Relaxed surfaces of V4W3 (I4/mmm)

Miller indices refer to the conventional cell with roughly a = 3.1 Å, c = 21.4 Å. A slab's termination, or an adsorbate's site, needn't be the most stable one. Unless it was free, the lattice is the bulk crystal's, which may come from another functional.

A (110) slab (16 V and 12 W atoms), relaxed in r2SCAN:
28
Lattice="4.3468 0 0 -2.1734 10.6331 0 0 0 21.2602" pbc="T T F"
W 2.173 4.534 7.394
W 0 6.099 7.394
W 0 0 7.458
V 2.174 1.507 7.515
V -0.001 3.019 7.466
V 2.174 7.614 7.466
V -0.001 9.126 7.515
V 0 1.524 9.544
V 2.173 3.005 9.532
W 0 4.523 9.529
W 2.173 6.11 9.529
V 0 7.628 9.532
V 2.173 9.109 9.544
W 2.173 0 9.562
W 0 0 11.698
V 2.174 1.524 11.716
V 0 3.005 11.728
W 2.173 4.523 11.731
W 0 6.11 11.731
V 2.174 7.628 11.728
V 0 9.109 11.716
V 0.001 1.507 13.745
V 2.173 9.126 13.745
W 2.173 0 13.803
V 2.173 3.019 13.794
V 0.001 7.614 13.794
W 0 4.534 13.866
W 2.173 6.099 13.866

A (110) slab with O added as an adsorbate (1 O, 32 V and 24 W atoms), relaxed in r2SCAN with the first 28 atoms held:
57
Lattice="8.6936 0 0 -2.1734 10.6331 0 0 0 21.2602" pbc="T T F"
W 2.173 4.534 6.144
W 6.52 4.534 6.144
W 0 6.099 6.144
W 4.347 6.099 6.144
W 0 0 6.208
W 4.347 0 6.208
V -0.001 3.019 6.216
V 4.346 3.019 6.216
V 2.174 7.614 6.216
V 6.521 7.614 6.216
V 2.174 1.507 6.265
V 6.521 1.507 6.265
V -0.001 9.126 6.265
V 4.346 9.126 6.265
W 2.173 0 8.312
W 6.52 0 8.312
V 0 1.524 8.294
V 4.347 1.524 8.294
V 2.173 3.005 8.282
V 6.52 3.005 8.282
W 0 4.523 8.279
W 4.347 4.523 8.279
W 2.173 6.11 8.279
W 6.52 6.11 8.279
V 0 7.628 8.282
V 4.347 7.628 8.282
V 2.173 9.109 8.294
V 6.52 9.109 8.294
V 0.001 9.096 10.449
W 8.688 0.007 10.46
V 2.161 1.521 10.471
V 6.521 1.532 10.464
V -0.01 3.019 10.492
V 4.345 3.007 10.49
W 2.171 4.522 10.476
W 6.515 4.533 10.478
W 0.001 6.116 10.477
W 4.346 6.108 10.474
V 2.182 7.626 10.474
V 6.517 7.636 10.47
V 4.347 9.109 10.455
W 2.17 10.631 10.461
V 4.423 1.528 12.489
V 4.342 7.596 12.54
V 0.022 7.65 12.534
V 2.199 9.124 12.514
V 6.507 9.134 12.47
W 2.158 0 12.586
W 6.494 0.004 12.571
V -0.119 1.52 12.598
V 2.111 3.004 12.641
V 6.503 3.04 12.562
W 4.353 4.538 12.628
W -0.021 4.565 12.597
W 2.182 6.075 12.606
W 6.51 6.141 12.615
O 1.561 1.55 13.685

A (110) slab (32 V and 24 W atoms), relaxed in HSE06+D4 with the first 28 atoms held:
56
Lattice="8.6936 0 0 -2.1734 10.6331 0 0 0 21.2602" pbc="T T F"
W 2.173 4.534 6.144
W 6.52 4.534 6.144
W 0 6.099 6.144
W 4.347 6.099 6.144
W 0 0 6.208
W 4.347 0 6.208
V -0.001 3.019 6.216
V 4.346 3.019 6.216
V 2.174 7.614 6.216
V 6.521 7.614 6.216
V 2.174 1.507 6.265
V 6.521 1.507 6.265
V -0.001 9.126 6.265
V 4.346 9.126 6.265
W 2.173 0 8.312
W 6.52 0 8.312
V 0 1.524 8.294
V 4.347 1.524 8.294
V 2.173 3.005 8.282
V 6.52 3.005 8.282
W 0 4.523 8.279
W 4.347 4.523 8.279
W 2.173 6.11 8.279
W 6.52 6.11 8.279
V 0 7.628 8.282
V 4.347 7.628 8.282
V 2.173 9.109 8.294
V 6.52 9.109 8.294
W 0 0 10.408
W 4.347 0 10.408
V 2.175 1.537 10.424
V 6.522 1.537 10.424
V 0.001 2.998 10.433
V 4.348 2.998 10.433
W 2.174 4.518 10.445
W 6.521 4.518 10.445
W 0 6.115 10.445
W 4.347 6.115 10.445
V 2.172 7.635 10.433
V 6.519 7.635 10.433
V -0.001 9.096 10.424
V 4.345 9.096 10.424
V 0.004 1.519 12.401
V 4.351 1.519 12.401
V 2.17 9.114 12.401
V 6.517 9.114 12.401
W 2.173 0 12.458
W 6.52 0 12.458
V 2.174 3.015 12.457
V 6.521 3.015 12.457
W 0 4.528 12.546
W 4.347 4.528 12.546
W 2.174 6.105 12.546
W 6.521 6.105 12.546
V 0 7.618 12.457
V 4.347 7.618 12.457

A (110) slab with O added as an adsorbate (1 O, 32 V and 24 W atoms), relaxed in HSE06+D4 with the first 28 atoms held:
57
Lattice="8.6936 0 0 -2.1734 10.6331 0 0 0 21.2602" pbc="T T F"
W 2.173 4.534 6.144
W 6.52 4.534 6.144
W 0 6.099 6.144
W 4.347 6.099 6.144
W 0 0 6.208
W 4.347 0 6.208
V -0.001 3.019 6.216
V 4.346 3.019 6.216
V 2.174 7.614 6.216
V 6.521 7.614 6.216
V 2.174 1.507 6.265
V 6.521 1.507 6.265
V -0.001 9.126 6.265
V 4.346 9.126 6.265
W 2.173 0 8.312
W 6.52 0 8.312
V 0 1.524 8.294
V 4.347 1.524 8.294
V 2.173 3.005 8.282
V 6.52 3.005 8.282
W 0 4.523 8.279
W 4.347 4.523 8.279
W 2.173 6.11 8.279
W 6.52 6.11 8.279
V 0 7.628 8.282
V 4.347 7.628 8.282
V 2.173 9.109 8.294
V 6.52 9.109 8.294
W 8.684 0.015 10.415
V 2.154 1.534 10.43
V 6.511 1.55 10.425
V -0.012 3.023 10.448
W 2.176 4.517 10.439
W 6.517 4.536 10.442
W 0.007 6.122 10.443
W 4.348 6.113 10.437
V 2.186 7.629 10.429
V 6.52 7.65 10.43
V 0 9.081 10.41
V 4.346 9.099 10.413
W 2.162 10.628 10.421
V 4.338 3.001 10.452
V 4.401 1.528 12.394
V 4.345 7.602 12.444
V 0.034 7.66 12.436
V 2.191 9.101 12.426
V 6.502 9.15 12.363
W 2.153 0.012 12.494
W 6.48 0.017 12.466
V -0.134 1.542 12.508
V 6.491 3.055 12.476
W -0.016 4.56 12.523
W 2.196 6.057 12.535
W 6.512 6.168 12.539
V 2.105 2.978 12.562
W 4.36 4.536 12.567
O 1.519 1.551 13.589
